Relaxed point defects in ScVO4 (I41/a)

Each is one defect in a periodic cell, named by the atoms that it adds and removes. Nearby atoms may have rearranged, and its site needn't be the most stable one. Unless it was free, the lattice is the bulk crystal's, which may come from another functional.

Na in place of one Sc atom (NaO64Sc15V16), loosely relaxed in r2SCAN:
96
Lattice="-9.7023 0 0 0 -9.7023 0 -4.8512 -4.8512 10.6206" pbc="T T T"
O -1.289 -6.792 0.298
O -8.43 -0.523 0.266
O -5.955 -1.974 0.435
O -6.123 -6.834 0.47
O -3.751 -5.278 0.476
O -1.071 -1.957 0.478
O -3.72 -0.392 0.485
O -8.563 -5.35 0.595
Na -9.757 -8.618 1.214
Sc -4.866 -8.472 1.317
V -2.416 -6.051 1.307
Sc -9.688 -3.575 1.335
Sc -4.799 -3.58 1.274
V -7.251 -1.162 1.28
V -2.402 -1.177 1.315
V -7.251 -6.008 1.449
O -6.557 -9.52 2.168
O -1.584 -4.788 2.16
O -6.445 -4.675 2.155
O -3.183 -2.472 2.183
O -8.038 -2.415 2.182
O -3.056 -7.332 2.311
O -1.753 -9.727 2.369
O -8.272 -7.263 2.468
O -9.661 -6.994 2.827
O -5.764 -7.209 3.004
O -4.055 -4.787 3.098
O -10.467 -2.507 3.135
O -5.603 -2.398 3.069
O -8.91 -9.714 3.219
O -4.185 -9.565 3.161
O -8.772 -4.62 3.17
Sc -2.437 -3.619 3.912
V -4.851 -10.893 4.035
Sc -7.298 -8.56 4.043
V -4.869 -6.04 3.966
Sc -7.181 -3.5 3.962
V -9.707 -10.943 4.054
Sc -2.519 -8.591 4.055
V -9.457 -5.771 4.229
O -11.028 -5.352 4.74
O -3.547 -11.702 4.834
O -6.135 -5.253 4.829
O -8.434 -11.773 4.929
O -10.985 -10.158 4.95
O -6.169 -10.163 4.902
O -3.666 -6.897 4.878
O -8.359 -6.904 4.993
O -10.97 -7.698 5.664
O -8.591 -4.565 5.691
O -3.588 -4.446 5.71
O -10.977 -2.916 5.749
O -6.094 -2.865 5.737
O -8.444 -9.323 5.811
O -3.617 -9.335 5.768
O -6.107 -7.724 5.75
V -9.728 -8.483 6.615
Sc -12.177 -6.095 6.628
V -4.841 -3.684 6.627
Sc -7.285 -10.951 6.665
Sc -12.128 -10.947 6.67
V -4.876 -8.516 6.656
Sc -7.285 -6.103 6.681
V -9.741 -3.642 6.684
O -8.91 -12.084 7.529
O -4.064 -12.097 7.479
O -5.666 -9.774 7.536
O -10.525 -9.708 7.538
O -8.94 -7.253 7.543
O -4.053 -7.28 7.543
O -5.65 -4.958 7.476
O -10.557 -4.939 7.484
O -12.959 -4.912 8.328
O -8.149 -4.876 8.347
O -11.295 -12.099 8.357
O -6.486 -12.121 8.364
O -12.932 -9.842 8.43
O -11.358 -7.201 8.379
O -6.489 -7.226 8.385
O -8.07 -9.799 8.452
V -12.147 -13.357 9.236
V -12.121 -8.52 9.23
V -7.338 -13.337 9.276
Sc -4.88 -10.969 9.292
Sc -9.713 -10.906 9.309
V -7.268 -8.502 9.28
Sc -9.731 -6.058 9.296
Sc -4.851 -6.075 9.284
O -6.137 -14.213 10.082
O -10.853 -14.099 10.144
O -13.368 -12.539 10.067
O -10.864 -9.264 10.149
O -8.612 -12.541 10.186
O -5.981 -9.224 10.155
O -13.375 -7.816 10.158
O -8.498 -7.671 10.175

Na in place of one Sc atom (NaO64Sc15V16, charge +2), loosely relaxed in r2SCAN:
96
Lattice="-9.7023 0 0 0 -9.7023 0 -4.8512 -4.8512 10.6206" pbc="T T T"
O -8.528 -0.52 0.211
O -1.326 -6.808 0.304
O -3.674 -5.245 0.455
O -1.06 -2.061 0.467
O -5.884 -1.938 0.472
O -3.692 -0.377 0.482
O -6.106 -6.762 0.568
O -8.542 -5.519 0.635
V -7.478 -1.552 0.992
Na -9.876 -8.505 1.162
Sc -4.851 -8.495 1.242
V -2.457 -6.111 1.331
Sc -4.698 -3.555 1.272
V -2.377 -1.242 1.267
Sc -9.729 -3.778 1.353
V -7.172 -5.921 1.581
O -6.481 -4.454 2.005
O -6.791 -9.673 2.055
O -7.923 -8.817 2.241
O -3.281 -7.397 2.219
O -1.611 -4.872 2.223
O -3.155 -2.484 2.209
O -8.277 -2.351 2.303
O -1.588 -9.897 2.369
O -6.07 -7.063 3.039
O -4.237 -9.572 3.092
O -10.435 -7.311 3.101
O -8.683 -5.044 3.06
O -4.134 -4.819 3.075
O -5.676 -2.357 3.123
O -10.482 -2.707 3.227
O -8.732 -9.35 3.307
V -9.723 -10.994 3.813
Sc -2.431 -8.502 3.936
V -4.852 -10.881 4.04
V -9.742 -6.089 4.032
V -4.933 -6.016 4.003
Sc -2.484 -3.675 3.999
Sc -7.309 -3.534 4.019
Sc -7.179 -8.411 4.361
O -3.521 -11.667 4.823
O -8.454 -11.585 4.799
O -10.809 -10.164 4.822
O -3.692 -6.895 4.826
O -11.021 -5.264 4.848
O -6.174 -5.156 4.841
O -8.463 -6.864 4.946
O -6.078 -10.046 4.983
O -10.98 -7.685 5.702
O -3.655 -4.449 5.681
O -8.517 -4.337 5.704
O -6.11 -2.785 5.737
O -3.499 -9.283 5.759
O -6.051 -7.546 5.831
O -10.996 -2.863 5.805
O -8.379 -9.243 5.907
V -4.79 -8.493 6.631
V -9.706 -8.412 6.647
Sc -12.137 -6.042 6.636
V -4.863 -3.622 6.616
Sc -12.093 -10.924 6.656
Sc -7.246 -10.876 6.699
Sc -7.338 -5.973 6.66
V -9.726 -3.587 6.702
O -4.028 -12.071 7.467
O -8.888 -11.963 7.487
O -10.523 -9.653 7.534
O -5.582 -9.71 7.538
O -8.946 -7.15 7.547
O -10.54 -4.893 7.52
O -5.679 -4.891 7.481
O -4.016 -7.299 7.6
O -12.966 -4.901 8.289
O -8.152 -4.788 8.327
O -6.449 -12.076 8.38
O -11.269 -12.038 8.389
O -11.332 -7.156 8.42
O -6.512 -7.168 8.408
O -12.891 -9.808 8.494
O -8.005 -9.707 8.478
V -12.123 -13.346 9.19
V -12.007 -8.528 9.231
Sc -4.902 -6.003 9.199
V -7.318 -13.288 9.276
Sc -4.823 -10.975 9.309
Sc -9.65 -10.878 9.256
V -7.183 -8.456 9.338
Sc -9.681 -5.997 9.281
O -6.172 -14.235 10.095
O -10.861 -14.076 10.141
O -13.348 -12.586 10.061
O -10.722 -9.225 10.101
O -5.847 -9.242 10.149
O -8.629 -12.52 10.158
O -8.436 -7.622 10.211
O -13.116 -7.806 10.42

Na in place of one Sc atom (NaO64Sc15V16, charge +1, atomic moments summing to 0.9 μB), loosely relaxed in r2SCAN:
96
Lattice="-9.7023 0 0 0 -9.7023 0 -4.8512 -4.8512 10.6206" pbc="T T T"
O -8.441 -0.518 0.246
O -1.304 -6.776 0.269
O -5.949 -1.969 0.424
O -6.115 -6.828 0.46
O -3.746 -5.274 0.469
O -1.066 -1.967 0.451
O -3.735 -0.395 0.469
O -8.559 -5.354 0.587
Na -9.76 -8.615 1.229
Sc -4.875 -8.466 1.336
V -2.421 -6.041 1.315
Sc -4.8 -3.584 1.293
V -7.248 -1.161 1.274
V -2.409 -1.181 1.301
V -7.246 -6.008 1.446
Sc -9.674 -3.584 1.355
O -6.57 -9.525 2.164
O -1.582 -4.792 2.169
O -6.449 -4.675 2.157
O -3.174 -2.474 2.175
O -8.026 -2.402 2.181
O -1.77 -9.732 2.35
O -3.04 -7.334 2.304
O -8.268 -7.253 2.469
O -9.656 -6.98 2.815
O -5.761 -7.209 2.997
O -4.053 -4.793 3.093
O -10.463 -2.497 3.127
O -5.593 -2.4 3.068
O -8.923 -9.713 3.22
O -4.191 -9.567 3.155
O -8.774 -4.606 3.173
Sc -2.435 -3.616 3.921
V -4.85 -10.893 4.039
V -4.872 -6.04 3.968
Sc -7.175 -3.502 3.973
V -9.707 -10.944 4.063
Sc -7.307 -8.562 4.051
Sc -2.522 -8.592 4.066
V -9.457 -5.765 4.228
O -11.025 -5.35 4.745
O -3.541 -11.701 4.833
O -6.139 -5.256 4.832
O -8.432 -11.778 4.934
O -10.99 -10.153 4.948
O -6.174 -10.165 4.9
O -3.666 -6.9 4.874
O -8.373 -6.909 4.995
O -10.978 -7.699 5.668
O -6.11 -7.726 5.747
O -8.584 -4.568 5.692
O -3.59 -4.448 5.709
O -10.974 -2.908 5.747
O -6.085 -2.865 5.74
O -8.444 -9.328 5.812
O -3.625 -9.338 5.766
V -9.729 -8.483 6.611
Sc -12.173 -6.097 6.617
V -4.839 -3.688 6.631
Sc -7.283 -10.954 6.661
Sc -12.127 -10.943 6.661
V -4.881 -8.518 6.654
Sc -7.285 -6.107 6.67
V -9.738 -3.64 6.676
O -8.913 -12.089 7.541
O -4.059 -12.1 7.487
O -5.661 -9.781 7.539
O -10.518 -9.708 7.544
O -8.943 -7.256 7.547
O -4.055 -7.281 7.54
O -5.652 -4.963 7.482
O -10.552 -4.93 7.489
O -12.958 -4.907 8.324
O -11.303 -12.097 8.364
O -6.489 -12.133 8.363
O -12.923 -9.834 8.432
O -11.364 -7.197 8.38
O -6.491 -7.247 8.381
O -8.14 -4.884 8.353
O -8.058 -9.798 8.465
V -12.158 -13.351 9.232
V -12.116 -8.515 9.234
V -7.339 -13.341 9.275
Sc -4.866 -10.969 9.268
Sc -9.723 -10.901 9.301
V -7.267 -8.504 9.291
Sc -9.727 -6.06 9.273
Sc -4.851 -6.079 9.254
O -6.146 -14.213 10.107
O -13.376 -12.545 10.079
O -10.867 -14.104 10.161
O -8.618 -12.548 10.201
O -10.856 -9.25 10.157
O -5.966 -9.23 10.185
O -13.374 -7.806 10.171
O -8.49 -7.666 10.186

Na in place of one Sc atom (NaO128Sc31V32, charge -2), relaxed in r2SCAN:
192
Lattice="9.7023 9.7023 0 -9.7023 9.7023 0 0 9.7023 10.6206" pbc="T T T"
O -1.275 2.936 0.331
O -8.425 9.191 0.33
O -3.713 4.427 0.449
O -5.987 7.701 0.449
O 3.69 7.693 0.449
O -3.682 9.288 0.444
O 1.148 9.284 0.447
O -1.148 12.548 0.447
O 3.682 12.542 0.444
O -3.69 14.139 0.449
O 1.118 4.433 0.457
O -1.154 7.716 0.456
O 5.982 9.277 0.466
O -5.981 12.554 0.466
O 1.154 14.115 0.457
O -1.117 17.399 0.457
V 2.422 3.647 1.323
Sc -4.851 6.064 1.316
Sc -0.002 6.052 1.335
V -7.268 8.494 1.332
V -2.426 8.494 1.333
V 2.421 8.49 1.322
Na -9.698 10.914 1.329
Sc -4.863 10.918 1.32
Sc 0 10.916 1.328
Sc 4.864 10.913 1.32
V -2.421 13.342 1.322
V 2.426 13.336 1.333
V 7.27 13.337 1.332
Sc -4.851 15.767 1.339
Sc 0.003 15.779 1.335
V -2.421 18.185 1.324
O -1.638 4.934 2.19
O -3.223 7.225 2.206
O 1.627 7.234 2.211
O -6.482 9.798 2.198
O -1.632 9.767 2.208
O 3.2 9.762 2.199
O 6.483 12.032 2.198
O -3.2 12.069 2.199
O 1.632 12.063 2.209
O -6.487 14.63 2.206
O -1.627 14.598 2.211
O 3.223 14.606 2.206
O -3.214 16.903 2.206
O 1.639 16.897 2.19
O -7.978 12.193 2.326
O -1.723 19.342 2.325
O 0.771 4.95 3.131
O -0.802 7.237 3.105
O 4.054 7.228 3.104
O -4.05 9.753 3.097
O 0.786 9.761 3.103
O 5.581 9.774 3.135
O -5.58 12.057 3.135
O -0.786 12.07 3.103
O 4.051 12.078 3.097
O -4.054 14.604 3.104
O 0.802 14.594 3.106
O 5.647 14.607 3.102
O -0.771 16.882 3.132
O 4.056 16.926 3.102
O 8.867 12.15 3.167
O 0.837 19.383 3.168
Sc -2.42 6.059 3.979
Sc 2.422 6.055 3.974
V -4.853 8.493 3.978
V -0.004 8.495 3.987
Sc -7.289 10.919 3.971
Sc -2.428 10.919 3.978
Sc 2.427 10.912 3.978
V -4.838 13.343 4
V 0.004 13.336 3.987
V 4.853 13.338 3.978
Sc -2.423 15.776 3.975
Sc 2.421 15.772 3.979
V -4.865 18.191 4
V 0 18.176 4.014
Sc -2.412 20.615 3.97
V 0.001 23.06 4.014
O 1.26 7.695 4.864
O -1.278 9.286 4.858
O 3.556 9.274 4.871
O 1.278 12.545 4.858
O -3.555 12.557 4.871
O 6.119 12.555 4.859
O -6.122 14.128 4.867
O -1.26 14.136 4.864
O 3.587 14.133 4.86
O 8.433 14.166 4.901
O -3.58 17.406 4.867
O 1.27 17.367 4.901
O 6.115 17.4 4.86
O -1.259 18.991 4.904
O 3.584 18.978 4.86
O 1.259 22.244 4.905
O -3.59 10.125 5.745
O 1.258 10.125 5.743
O -1.257 11.707 5.743
O 3.591 11.706 5.745
O -1.273 6.872 5.763
O -6.11 11.701 5.762
O -8.428 14.977 5.766
O -3.584 14.976 5.757
O 1.274 14.958 5.763
O 6.118 14.979 5.757
O -6.118 16.557 5.757
O -1.275 16.556 5.767
O 3.585 16.553 5.757
O -3.592 19.832 5.762
O 1.278 19.82 5.779
O -1.277 21.416 5.779
V -0.007 6.062 6.63
Sc 2.417 8.492 6.638
V 0 10.916 6.637
V 4.85 10.923 6.645
Sc -2.417 13.339 6.638
Sc 2.436 13.337 6.639
Sc 7.281 13.351 6.637
V -4.851 15.767 6.638
V 0.007 15.768 6.63
V 4.852 15.767 6.638
Sc -2.424 18.201 6.637
Sc 2.422 18.182 6.637
Sc 7.267 18.196 6.639
V 0 20.618 6.639
V 4.853 20.611 6.645
Sc 2.424 23.035 6.638
O -0.798 9.638 7.497
O -4.062 12.19 7.509
O 0.799 12.193 7.497
O -5.642 14.5 7.519
O -0.786 14.507 7.514
O 4.064 14.5 7.518
O -8.917 17.026 7.514
O -4.061 17.033 7.519
O 0.79 17.027 7.531
O 5.638 17.033 7.518
O -5.641 19.343 7.51
O 4.043 19.344 7.513
O -0.791 19.36 7.532
O -4.042 21.891 7.512
O 0.791 21.876 7.532
O -0.79 24.208 7.531
O 1.626 9.656 8.371
O -1.627 12.174 8.372
O 3.252 12.185 8.375
O -3.212 14.495 8.408
O 1.64 14.498 8.416
O 6.484 14.503 8.416
O -6.491 17.038 8.408
O 3.218 17.03 8.416
O 8.063 17.035 8.416
O -1.641 17.062 8.405
O 1.63 19.34 8.418
O 6.452 19.348 8.375
O -3.22 19.357 8.412
O -1.63 21.896 8.418
O 3.22 21.879 8.412
O 1.641 24.173 8.405
Sc 0.003 8.503 9.306
V -2.442 10.915 9.262
V 2.442 10.915 9.261
Sc -4.842 13.338 9.301
Sc -0.003 13.328 9.305
V -7.275 15.753 9.276
V -2.427 15.78 9.276
V 2.422 15.765 9.298
Sc -4.861 18.195 9.301
Sc -0.004 18.19 9.298
Sc 4.856 18.197 9.297
V -2.421 20.622 9.289
V 2.42 20.614 9.289
Sc -4.856 23.038 9.297
Sc 0.003 23.045 9.298
V -2.422 25.471 9.298
O 1.236 11.752 10.108
O -1.141 15.037 10.141
O -5.966 19.847 10.144
O 8.468 19.782 10.108
O 5.966 21.388 10.144
O 1.141 26.198 10.141
O 3.692 14.971 10.174
O -3.688 16.563 10.172
O 1.163 16.567 10.179
O 6.011 16.563 10.174
O -1.155 19.832 10.172
O 3.678 19.817 10.17
O -3.679 21.419 10.17
O 1.155 21.404 10.173
O -1.163 24.669 10.179
O 3.688 24.672 10.172

Na in place of one Sc atom (NaO128Sc31V32, charge -1, atomic moments summing to 0.9 μB), relaxed in r2SCAN:
192
Lattice="9.7023 9.7023 0 -9.7023 9.7023 0 0 9.7023 10.6206" pbc="T T T"
O -1.274 2.934 0.325
O -8.425 9.189 0.326
O -3.714 4.425 0.445
O -5.988 7.701 0.445
O 3.689 7.693 0.446
O -3.682 9.284 0.441
O 1.15 9.279 0.445
O -1.15 12.547 0.445
O 3.682 12.543 0.441
O -3.69 14.135 0.447
O 1.117 4.426 0.455
O -1.154 7.714 0.452
O 5.983 9.275 0.465
O -5.981 12.553 0.463
O 1.154 14.112 0.453
O -1.118 17.401 0.455
V 2.425 3.646 1.322
Sc -4.851 6.063 1.315
Sc -0.002 6.053 1.333
V -7.267 8.491 1.33
V -2.425 8.492 1.331
V 2.422 8.488 1.323
Na -9.698 10.91 1.329
Sc -4.86 10.915 1.318
Sc 0 10.913 1.326
Sc 4.861 10.913 1.318
V -2.421 13.34 1.322
V 2.426 13.335 1.332
V 7.269 13.337 1.327
Sc -4.851 15.765 1.334
Sc 0.002 15.774 1.332
V -2.422 18.183 1.323
O -1.638 4.928 2.192
O -3.22 7.223 2.208
O 1.63 7.232 2.215
O -6.486 9.796 2.2
O -1.634 9.764 2.211
O 3.199 9.761 2.202
O 6.49 12.032 2.2
O -3.199 12.068 2.203
O 1.635 12.063 2.211
O -6.49 14.629 2.209
O -1.63 14.597 2.214
O 3.221 14.604 2.208
O -3.212 16.902 2.209
O 1.638 16.897 2.192
O -7.975 12.19 2.328
O -1.723 19.341 2.33
O 0.771 4.943 3.124
O -0.8 7.233 3.103
O 4.057 7.227 3.098
O -4.054 9.75 3.092
O 0.786 9.758 3.099
O 5.582 9.774 3.13
O -5.581 12.055 3.129
O -0.785 12.069 3.099
O 4.056 12.078 3.091
O -4.057 14.602 3.099
O 0.8 14.594 3.102
O 5.647 14.603 3.097
O -0.771 16.883 3.124
O 4.055 16.927 3.096
O 8.873 12.147 3.164
O 0.834 19.381 3.164
V -4.853 8.491 3.979
V -0.004 8.494 3.986
Sc -2.427 10.917 3.982
Sc 2.427 10.911 3.982
V -4.837 13.341 4
V 0.004 13.334 3.986
V 4.853 13.338 3.98
Sc -7.28 15.758 3.98
Sc -2.423 15.772 3.981
Sc 2.421 15.769 3.984
Sc 7.281 15.761 3.984
V -4.865 18.191 3.999
V 0 18.175 4.016
Sc -2.412 20.615 3.983
Sc 2.414 20.618 3.983
V 0.001 23.057 4.017
O 1.259 7.695 4.864
O -1.278 9.282 4.857
O 3.556 9.273 4.871
O 1.277 12.545 4.857
O -3.555 12.556 4.871
O 6.12 12.554 4.859
O -6.123 14.125 4.865
O -1.26 14.133 4.864
O 3.587 14.131 4.86
O 8.433 14.164 4.9
O -3.58 17.406 4.865
O 1.268 17.365 4.9
O 6.114 17.398 4.86
O -1.257 18.992 4.905
O 3.583 18.976 4.86
O 1.26 22.241 4.904
O -3.592 10.124 5.743
O 1.256 10.123 5.741
O -1.256 11.705 5.741
O 3.592 11.704 5.742
O -1.274 6.869 5.761
O -6.108 11.7 5.761
O -8.431 14.974 5.761
O -3.586 14.975 5.754
O 1.273 14.958 5.761
O 6.116 14.977 5.755
O -6.117 16.555 5.754
O -1.273 16.556 5.763
O 3.586 16.552 5.755
O -3.593 19.83 5.761
O 1.277 19.817 5.778
O -1.276 21.415 5.777
Sc 2.417 8.49 6.638
V 0 10.914 6.637
V 4.85 10.921 6.646
Sc -2.417 13.337 6.638
Sc 2.437 13.336 6.638
Sc 7.28 13.35 6.638
V -4.852 15.765 6.638
V 0.007 15.767 6.629
V 4.851 15.765 6.638
V 9.695 15.762 6.63
Sc -2.424 18.199 6.639
Sc 2.422 18.18 6.639
Sc 7.267 18.194 6.638
V 0 20.616 6.64
V 4.854 20.609 6.647
Sc 2.424 23.033 6.638
O -0.799 9.637 7.498
O -4.061 12.188 7.512
O 0.8 12.191 7.498
O -5.642 14.499 7.52
O -0.786 14.507 7.513
O 4.064 14.499 7.519
O -8.916 17.022 7.513
O -4.061 17.031 7.52
O 0.79 17.024 7.532
O 5.638 17.031 7.519
O -5.642 19.343 7.512
O 4.043 19.343 7.514
O -0.792 19.359 7.534
O -4.043 21.89 7.514
O 0.791 21.872 7.534
O -0.791 24.207 7.532
O 1.624 9.656 8.37
O -1.624 12.17 8.368
O 3.253 12.183 8.375
O -3.212 14.494 8.409
O 1.64 14.496 8.415
O 6.484 14.502 8.414
O -6.492 17.036 8.408
O 3.218 17.028 8.414
O 8.062 17.033 8.415
O -1.641 17.059 8.403
O 1.63 19.338 8.418
O 6.451 19.347 8.376
O -3.22 19.355 8.41
O -1.631 21.893 8.418
O 3.219 21.876 8.41
O 1.641 24.172 8.403
Sc 0.002 8.5 9.295
V -2.44 10.913 9.259
V 2.442 10.914 9.258
Sc -4.845 13.337 9.294
Sc -0.001 13.326 9.294
Sc 4.848 13.334 9.291
V -7.277 15.751 9.274
V -2.427 15.778 9.275
V 2.423 15.763 9.295
Sc -4.859 18.193 9.295
Sc -0.004 18.189 9.294
Sc 4.855 18.196 9.292
V -2.42 20.619 9.289
V 2.419 20.612 9.289
Sc 0.003 23.043 9.295
V -2.424 25.468 9.296
O 1.237 11.746 10.112
O -1.142 15.034 10.145
O -5.969 19.845 10.149
O 8.467 19.783 10.113
O 5.97 21.388 10.15
O 1.14 26.196 10.144
O 3.689 14.968 10.177
O -3.688 16.56 10.174
O 1.163 16.56 10.182
O 6.013 16.562 10.177
O -1.155 19.83 10.175
O 3.68 19.817 10.171
O -3.679 21.415 10.171
O 1.155 21.401 10.176
O -1.164 24.67 10.182
O 3.687 24.672 10.174
